Relaxed structures: amorphous Ti76Ta9Hf8Zr7 oxide

A learned potential made each cell by melting and quenching, and DFT then relaxed it at 0 K.

A cell of the glass, with its volume free (Hf3O67Ta2Ti25Zr3), relaxed in r2SCAN+rVV10:
100
Lattice="10.7682 0 0 0 10.7682 0 0 0 10.7682" pbc="T T T"
O 6.271 9.247 0.31
O 0.041 3.8 0.474
O 6.618 6.743 0.465
O 1.668 0.115 0.565
O 4.647 0.43 0.718
O 2.435 4.465 0.664
O 8.351 2.857 1.047
O 5.093 3.144 1.12
O 2.122 7.355 1.055
Ti 9.16 4.49 1.237
O 8.986 7.887 1.223
Ti 0.022 7.618 1.312
O 7.261 0.839 1.546
O 10.672 5.882 1.849
Ti 5.825 10.181 1.77
Ti 1.168 4.094 2.136
Ti 6.222 6.151 2.196
Ti 1.28 0.592 2.325
O 1.621 2.354 2.314
O 7.363 4.682 2.324
O 4.393 6.195 2.271
Hf 6.552 2.719 2.383
Ti 3.335 7.646 2.445
O 10.186 0.459 2.495
O 0.462 8.729 2.651
O 4.469 9.185 2.698
O 7.412 9.627 2.837
O 10.194 3.728 2.997
Ti 8.508 0.397 3.122
O 5.354 0.851 3.189
O 6.658 7.248 3.442
O 2.497 0.058 3.547
O 8.081 2.145 3.691
O 1.996 4.768 3.686
O 5.294 3.388 3.82
O 2.397 7.623 3.925
Ti 4.262 10.652 4.178
O 9.375 7.855 4.351
Ti 9.428 3.262 4.54
Ta 0.452 7.994 4.478
Hf 7.548 8.596 4.661
O 8.482 10.492 4.851
O 8.612 4.732 5.163
O 5.657 9.703 5.181
O 9.874 1.596 5.446
Ti 1.832 5.008 5.419
Ti 5.079 3.153 5.528
O 0.686 6.425 5.548
O 0.593 9.503 5.526
O 4.469 1.228 5.728
O 0.354 3.745 5.779
O 5.445 5.018 5.913
O 6.894 3.042 6.001
O 7.328 6.999 6.027
O 3.162 3.786 6.293
Ti 7.247 5.074 6.334
O 3.256 6.419 6.294
O 3.243 9.739 6.258
O 1.685 1.333 6.525
Ti 8.752 0.278 6.63
Ti 0.09 2.302 6.9
O 8.058 9.233 6.868
Ti 1.548 10.227 6.931
Ti 5.246 10.632 6.857
O 6.88 0.675 7.141
Ti 3.457 7.986 7.166
O 8.957 2.027 7.608
Ti 6.97 7.944 7.589
O 5.286 8.777 7.584
Zr 4.369 5.166 7.748
O 10.345 10.658 7.665
O 5.053 3.038 7.761
Zr 3.064 2.271 7.912
Ti 7.155 2.57 7.885
O 1.793 8.497 7.885
O 6.135 6.258 8.01
O 7.654 4.379 8.053
O 4.289 0.478 8.407
O 0.91 2.973 8.435
O 3.641 6.901 8.709
O 1.817 0.225 8.772
O 2.96 4.248 8.898
O 7.908 7.528 9.157
O 0.875 5.906 9.478
O 7.02 1.914 9.599
Ti 6.967 5.727 9.702
Ti 1.193 4.236 9.847
O 5.332 4.805 9.834
Hf 2.043 7.569 9.793
Zr 0.009 10.553 9.752
O 3.213 2.162 10.031
Ta 3.377 0.11 10.199
O 3.408 9.045 10.163
O 10.031 1.492 10.276
O 8.685 10.148 10.259
O 0.31 8.572 10.36
O 8.546 5.161 10.478
Ti 8.277 1.317 10.709
Ti 4.003 3.743 10.68
Ti 7.879 8.511 10.749

A cell of the glass, with its volume free (Hf2O68Ta4Ti25Zr2), relaxed in r2SCAN+rVV10:
101
Lattice="10.5034 0 0 0 10.5034 0 0 0 10.5034" pbc="T T T"
Ti 1.694 0.737 0.045
O 6.503 2.394 0.027
Ti 2.588 5.163 0.217
O 9.459 10.143 0.223
O 0.713 2.151 0.297
O 5.521 10.405 0.298
O 10.266 4.743 0.442
O 6.368 5.073 0.61
O 1.478 6.688 0.85
O 6.098 7.931 0.898
O 3.327 0.989 1.042
Ti 9.842 6.344 1.317
O 1.211 9.965 1.366
O 2.157 4.099 1.505
O 4.822 2.737 1.624
O 3.583 8.464 1.595
Ti 6.628 3.373 1.693
Ti 6.39 9.62 1.69
Ti 1.733 8.192 1.839
O 8.451 3.042 1.932
Zr 0.24 3.308 1.926
Ti 9.797 9.889 1.986
Ti 6.452 6.354 2.11
O 10.244 8.07 2.056
O 8.182 6.377 2.239
O 7.972 10.399 2.293
O 10.173 1.272 2.575
O 10.31 5.129 2.947
O 4.387 6.267 2.96
O 5.163 9.946 2.982
Zr 4.35 1.407 3.138
O 6.261 4.665 3.136
O 6.514 1.946 3.187
Ti 8.315 1.742 3.363
Ti 4.302 8.114 3.415
O 2.691 0.328 3.546
O 6.247 7.751 3.506
O 1.358 2.795 3.642
O 2.216 7.772 3.575
Ti 1.116 0.909 3.942
O 0.209 9.732 3.887
O 3.775 3.374 3.966
Ti 4.746 4.92 4.261
O 8.407 8.674 4.305
O 8.988 3.177 4.463
Ti 9.819 5.048 4.698
O 8.916 0.741 4.869
O 4.529 1.088 5.156
Ti 2.266 3.635 5.192
O 2.918 5.368 5.227
O 0.418 6.46 5.169
Ti 7.343 7.516 5.198
O 3.947 8.053 5.233
O 8.181 5.697 5.397
Ti 1.996 7.25 5.383
O 5.725 6.163 5.505
Ta 9.693 9.424 5.521
O 5.594 3.532 5.732
O 0.459 3.959 5.747
O 1.045 1.301 5.758
O 0.99 8.77 6.127
Hf 9.649 2.209 6.194
O 6.346 8.445 6.447
Ti 5.128 1.888 6.524
O 8.915 7.897 6.54
O 6.566 0.599 6.571
O 3.092 2.756 6.684
Hf 6.785 4.792 6.75
Ti 4.772 7.44 6.905
O 9.552 0.129 7.06
O 8.119 3.165 7.088
O 2.781 7.455 7.31
O 2.763 10.405 7.261
Ti 1.96 1.551 7.587
O 4.901 5.822 7.764
O 0.361 2.582 7.914
Ta 1.805 8.97 8.042
Ti 6.443 10.1 8.02
O 9.955 5.505 8.096
O 7.305 6.099 8.28
O 6.106 3.722 8.402
Ta 8.899 7.087 8.436
O 5.215 1.12 8.5
O 5.08 8.623 8.533
O 0.005 8.403 8.592
O 7.913 8.875 8.693
O 0.87 0.181 8.887
O 7.838 0.731 8.858
Ti 7.541 2.544 8.93
Ti 9.376 10.085 8.944
Ti 0.029 4.1 9.082
O 2.873 1.722 9.248
O 1.765 4.653 9.233
Ti 5.362 5.099 9.474
O 8.921 3.228 9.644
O 2.738 8.964 9.731
O 4.141 3.875 10.016
O 4.119 6.484 10.232
Ta 4.549 1.836 10.312
O 9.062 6.999 10.313
Ti 4.422 8.301 10.3

A cell of the glass, with its volume free (Hf3O65Ta2Ti25Zr2), relaxed in r2SCAN+rVV10:
97
Lattice="10.401 0 0 0 10.401 0 0 0 10.401" pbc="T T T"
O 5.895 4.318 0.18
O 8.912 5.136 0.224
O 3.109 9.311 0.227
O 1.646 1.185 0.408
O 1.054 4.362 0.511
O 6.325 9.316 0.647
O 0.292 9.274 0.731
O 9.505 1.386 0.849
Ti 7.308 5.858 0.846
Ti 2.138 6.074 1.07
O 3.902 2.766 1.314
O 6.151 1.346 1.37
O 0.285 6.478 1.471
O 8.164 7.345 1.519
Ti 4.544 4.696 1.627
Ti 2.184 10.058 1.578
O 3.716 6.722 1.651
Ti 9.844 4.589 1.867
Ti 9.657 8.197 1.878
O 7.98 4.481 2.283
O 5.924 5.958 2.282
Ti 6.629 9.994 2.254
O 3.615 0.314 2.443
O 8.495 9.906 2.352
Ti 9.639 1.031 2.662
O 2.898 4.681 2.698
O 2.05 8.421 2.672
O 10.164 2.919 2.845
Ti 4.615 1.819 2.874
O 5.465 3.647 2.897
O 5.638 8.713 3.037
O 0.74 0.135 3.112
Zr 3.948 7.852 3.427
O 10.013 5.198 3.597
Ti 6.734 4.895 3.653
O 9.911 8.072 3.683
O 6.108 0.957 3.787
O 3.616 2.466 4.227
O 8.734 1.471 4.315
Ti 3.512 4.289 4.426
Ti 1.108 8.985 4.402
O 7.579 6.432 4.541
Ti 9.553 3.405 4.622
O 3.464 6.334 4.659
O 2.999 9.237 4.781
O 7.438 9.287 4.773
O 7.727 3.772 4.866
Ti 9.794 6.541 4.996
O 5.394 4.733 5.075
O 1.053 7.229 5.31
Ta 7.258 0.685 5.388
Ti 7.044 7.784 5.639
O 2.181 4.419 5.685
O 5.171 8.028 5.655
O 0.603 10.005 5.849
O 0.239 2.466 5.912
O 9.833 4.879 5.908
O 5.493 0.25 6.291
O 8.939 7.66 6.272
Ti 4.023 9.297 6.323
Ti 6.377 3.827 6.413
Ti 2.664 6.292 6.418
O 2.908 0.774 6.79
O 7.424 2.165 6.757
O 4.909 2.827 6.797
O 8.397 10.352 6.843
O 2.779 8.049 7.132
Ti 1.097 0.727 7.16
Ta 0.765 3.902 7.159
O 3.944 5.569 7.375
Ti 4.516 1.321 7.682
O 6.547 4.944 7.747
O 1.284 5.728 7.701
O 6.953 8.26 7.654
Ti 8.735 8.687 7.862
O 1.888 2.79 8.259
O 4.17 9.726 8.274
Ti 8.096 1.285 8.356
O 10.051 1.418 8.4
O 9.858 4.186 8.439
O 1.252 9.861 8.568
O 6.186 0.726 8.86
O 9.494 7.473 8.941
Hf 5.063 5.579 9.023
Ti 2.654 8.515 9.053
O 4.301 7.457 9.202
O 4.287 2.296 9.294
Zr 5.81 8.847 9.278
O 8.622 9.989 9.31
Hf 0.027 5.842 9.426
O 7.656 2.576 9.561
O 6.538 6.769 9.858
O 1.785 7.014 9.897
Ti 10.327 0.368 10.021
Ti 6.009 2.255 10.241
Hf 2.501 2.917 10.234
O 3.437 4.902 10.325

A cell of the glass, with its volume free (Hf2O68Ta4Ti25Zr2), relaxed in r2SCAN+rVV10:
101
Lattice="10.7019 0 0 0 10.7019 0 0 0 10.7019" pbc="T T T"
O 3.059 2.571 0.209
O 8.674 4.445 0.34
O 4.384 10.567 0.287
Ti 1.653 7.291 0.365
Ti 4.715 1.824 0.518
O 6.216 5.888 0.466
O 7.886 8.224 0.488
O 9.74 10.156 0.471
O 5.311 3.636 0.829
O 5.451 8.435 0.981
Zr 4.159 5.314 1.107
O 7.192 10.7 1.083
Ti 7.102 4.221 1.212
Ti 8.647 1.001 1.31
O 2.087 5.752 1.359
O 2.876 8.381 1.359
Ti 9.606 8.406 1.442
Ti 6.761 7.089 1.728
O 7.571 2.521 1.891
O 0.628 7.808 2.132
O 4.879 1.334 2.219
O 8.723 6.95 2.188
Hf 5.584 10.12 2.219
O 10.695 4.729 2.624
O 4.936 6.418 2.612
O 7.254 5.226 2.686
O 1.123 10.518 2.708
O 3.383 4.313 2.815
Ta 2.031 8.918 3.008
O 9.128 9.38 3.001
O 9.257 1.216 3.076
Ti 1.603 5.211 3.202
O 6.403 8.367 3.296
O 3.919 9.381 3.373
Zr 9.163 5.594 3.642
O 6.806 0.089 3.892
Hf 7.444 2.076 3.98
O 5.765 3.126 3.985
Ti 4.592 7.632 3.954
Ti 10.405 10.687 4.004
O 2.59 7.16 4.067
Ti 4.08 3.471 4.383
Ti 7.891 9.279 4.466
O 1.9 3.861 4.592
O 8.413 3.908 4.576
O 0.817 8.963 4.675
O 0.368 5.894 4.766
O 8.587 7.335 4.787
O 0.421 1.382 4.92
O 9.152 10.171 5.339
O 5.181 7.326 5.545
Ti 1.141 7.478 5.744
O 4.024 2.055 5.756
O 4.275 4.562 5.8
O 4.273 9.731 5.873
O 7.721 1.954 6.005
Ti 1.1 4.47 6.09
O 7.103 8.697 6.406
O 10.132 3.713 6.522
Ti 0.744 1.612 6.641
Ta 8.222 3.688 6.595
Ti 8.347 7.247 6.614
O 7.724 5.563 6.692
O 2.002 5.866 6.785
O 10.263 7.299 6.844
O 2.05 0.32 6.891
Ti 4.014 0.6 6.892
O 1.996 8.32 7.095
Ta 5.238 8.673 7.071
O 1.805 3.076 7.196
Ti 4.385 3.433 7.259
O 5.853 0.328 7.394
O 6.147 3.266 7.462
O 10.064 1.159 7.663
O 4.402 7.118 7.817
Ti 6.914 1.493 8.337
O 3.802 1.882 8.317
Ti 1.921 9.657 8.304
O 3.85 9.747 8.349
O 8.388 3.006 8.449
Ti 3.061 6.154 8.487
O 8.455 7.832 8.54
O 3.517 4.393 8.719
O 0.038 9.348 8.7
O 9.68 5.418 8.774
Ti 10.305 7.07 8.83
O 8.154 0.032 8.972
O 5.903 8.762 9.084
O 1.374 6.524 9.229
Ti 2.232 2.646 9.326
Ta 10.174 0.34 9.415
O 1.346 0.885 9.38
Ti 7.582 9.034 9.601
O 0.737 3.57 9.707
Ti 9.604 3.784 9.68
O 6.13 1.723 9.863
O 2.265 8.851 9.931
O 3.623 6.698 10.292
Ti 4.182 8.92 10.338
O 9.512 1.874 10.553
O 10.435 7.54 10.635

A cell of the glass, with its volume free (Hf3O67Ta2Ti25Zr3), relaxed in r2SCAN+rVV10:
100
Lattice="10.6302 0 0 0 10.6302 0 0 0 10.6302" pbc="T T T"
Ta 5.453 7.464 0.035
O 1.907 0.406 0.144
O 8.818 4.813 0.126
Ti 8.855 8.386 0.323
O 6.946 0.131 0.527
O 9.57 10.262 0.578
O 7.219 7.846 0.728
O 4.833 1.327 0.864
O 2.925 5.886 0.865
O 4.64 9.117 0.9
O 6.028 3.777 1.144
O 10.604 2.179 1.2
Ti 0.513 0.493 1.311
Ti 6.567 1.926 1.344
Ti 1.193 3.57 1.316
O 2.999 3.298 1.445
Ti 1.312 7.021 1.357
O 10.012 7.511 1.465
O 2.046 8.64 1.767
O 5.034 6.793 1.869
O 0.655 5.226 2.051
Zr 4.381 4.76 2.199
Ti 3.653 1.394 2.305
O 1.902 1.094 2.752
O 0.161 10.036 2.83
O 7.349 2.023 2.942
O 8.201 5.692 2.937
Ti 4.701 8.718 2.893
O 8.406 8.969 3.05
O 4.343 10.5 3.079
O 4.512 2.667 3.275
O 0.922 7.166 3.378
Hf 9.344 7.195 3.499
O 1.146 3.363 3.574
O 3.075 5.496 3.631
Ti 1.498 8.925 3.581
Ti 1.178 5.088 3.904
O 9.83 1.466 4.04
O 5.58 4.707 3.985
O 3.308 8.115 3.975
O 5.903 8.393 4.126
Ti 9.282 10.087 4.069
Ti 7.258 5.345 4.434
Ti 8.216 2.117 4.571
Zr 1.241 1.593 4.77
O 10.329 5.83 4.946
O 10.28 8.773 4.853
O 7.835 0.293 4.987
O 8.421 3.94 4.974
O 1.896 10.168 4.986
Ti 4.826 3.065 5.109
O 7.809 7.052 5.057
Ti 3.266 6.744 5.22
O 3.102 2.344 5.553
O 6.139 2.007 5.694
O 2.006 5.326 5.732
Ti 6.363 8.138 5.963
O 1.854 7.706 6.05
O 0.667 3.076 6.181
O 6.788 5 6.343
O 4.741 6.899 6.267
O 5.473 9.781 6.345
O 0.114 0.521 6.358
O 4.403 4.27 6.474
Ti 0.921 9.444 6.533
Ti 6.786 0.283 6.598
Ti 0.438 6.39 6.564
O 8.637 2.216 6.653
O 7.835 9.178 6.699
Ti 8.274 4.096 7.029
Zr 2.497 3.743 7.135
O 10.376 8.065 7.28
O 9.308 5.834 7.417
Ti 10.353 2.092 7.5
O 6.824 7.125 7.679
Hf 5.472 5.493 7.876
Ti 8.541 7.853 7.925
O 1.271 5.443 8.016
O 1.832 9.798 8.022
O 1.772 2.132 8.236
O 7.047 0.696 8.406
O 9.697 3.628 8.367
O 6.972 4.012 8.474
O 3.638 4.494 8.764
O 4.138 0.527 9.032
Ti 2.369 0.584 9.027
O 10.023 1.029 8.999
O 8.468 9.306 9.215
O 4.032 6.957 9.274
Hf 10.215 5.357 9.405
O 5.797 8.895 9.394
O 9.111 7.099 9.59
Ti 2.641 5.803 9.678
Ta 8.391 0.562 9.771
O 6.091 5.741 9.972
O 1.038 6.838 10.141
O 1.115 4.24 10.271
Ti 7.242 4.233 10.344
Ti 5.277 10.363 10.265
O 7.781 2.343 10.562

A cell of the glass, with its volume free (Hf2O68Ta4Ti25Zr2), relaxed in r2SCAN+rVV10:
101
Lattice="10.3684 0 0 0 10.3684 0 0 0 10.3684" pbc="T T T"
O 1.946 1.553 0.219
Ti 0.439 2.8 0.237
O 6.148 3.278 0.407
Ta 1.263 6.151 0.397
Zr 8.081 4.424 0.542
O 0.317 8.116 0.502
O 4.891 0.835 0.636
O 7.938 8.915 0.618
O 7.285 6.442 0.752
O 5.537 8.355 0.834
O 2.399 9.557 0.775
O 9.67 5.89 0.98
O 4.964 5.433 1.058
O 9.238 2.533 1.158
O 1.168 4.272 1.208
Ti 6.366 10.002 1.246
O 0.017 0.043 1.351
Ti 8.842 7.522 1.37
Ti 3.232 0.906 1.455
O 2.081 7.08 1.864
O 3.536 2.589 2.05
Ti 5.83 6.834 1.984
Ti 4.811 3.867 2.227
O 7.618 0.592 2.263
Hf 1.216 8.996 2.447
O 8.012 4.401 2.54
Ti 9.508 1.146 2.571
O 0.721 2.247 2.909
O 3.239 4.813 2.863
O 7.35 7.587 2.908
O 5.342 10.16 2.929
O 9.8 8.061 2.979
O 2.59 0.222 3.112
O 5.912 2.699 3.201
O 4.562 7.7 3.172
Ti 1.488 3.971 3.254
O 5.749 5.365 3.38
Ti 3.08 6.615 3.534
O 0.047 0.018 3.864
Ta 6.52 1.095 3.964
O 1.306 5.834 3.957
O 8.38 2.053 4.053
O 2.38 8.293 4.077
Ti 8.432 3.951 4.184
Ti 8.462 7.975 4.289
Ti 4.016 9.421 4.299
O 10.197 4.055 4.463
O 7.465 9.674 4.539
O 8.815 6.166 4.575
Hf 1.453 1.212 4.732
O 2.26 3.134 4.671
O 4.563 0.98 4.83
Ti 5.624 5.167 5.161
O 3.73 5.893 5.201
Ti 0.123 5.921 5.36
O 4.72 3.58 5.498
O 5.049 8.825 5.643
O 7.213 4.174 5.663
O 2.523 10.116 5.709
O 6.64 1.204 5.99
O 0.509 7.617 6.127
Ti 3.065 4.372 6.222
O 8.282 8.123 6.237
Ti 4.82 1.9 6.431
O 6.063 6.444 6.351
Ti 7.06 9.561 6.377
O 0.346 1.069 6.452
O 1.299 4.871 6.561
O 3.021 2.497 6.932
O 9.29 5.663 7.072
Ti 1.77 9.075 7.057
O 9.275 3.224 7.153
Ti 4.848 7.46 7.248
O 3.04 7.94 7.412
O 8.316 10.278 7.483
Ti 7.49 3.873 7.592
O 3.891 5.185 7.597
Ti 9.552 7.472 7.713
Ta 9.387 1.377 7.767
O 5.72 3.192 7.817
O 6.053 8.83 7.838
O 4.648 0.951 8.081
Ti 0.173 4.607 8.059
O 0.295 8.904 8.364
O 2.154 0.043 8.516
Ti 2.73 1.863 8.674
O 7.684 2.213 8.714
O 1.307 3.132 8.734
O 0.48 6.268 8.892
O 8.218 7.532 8.874
O 7.121 4.925 8.978
O 5.311 6.911 9.012
O 10.16 1.059 9.417
Ta 5.839 1.796 9.422
Zr 4.768 4.881 9.399
Ti 6.667 8.212 9.535
O 3.991 2.88 9.578
O 9.634 3.999 9.633
O 6.647 0.03 9.732
O 2.842 5.6 9.982
Ti 0.908 9.877 10.002
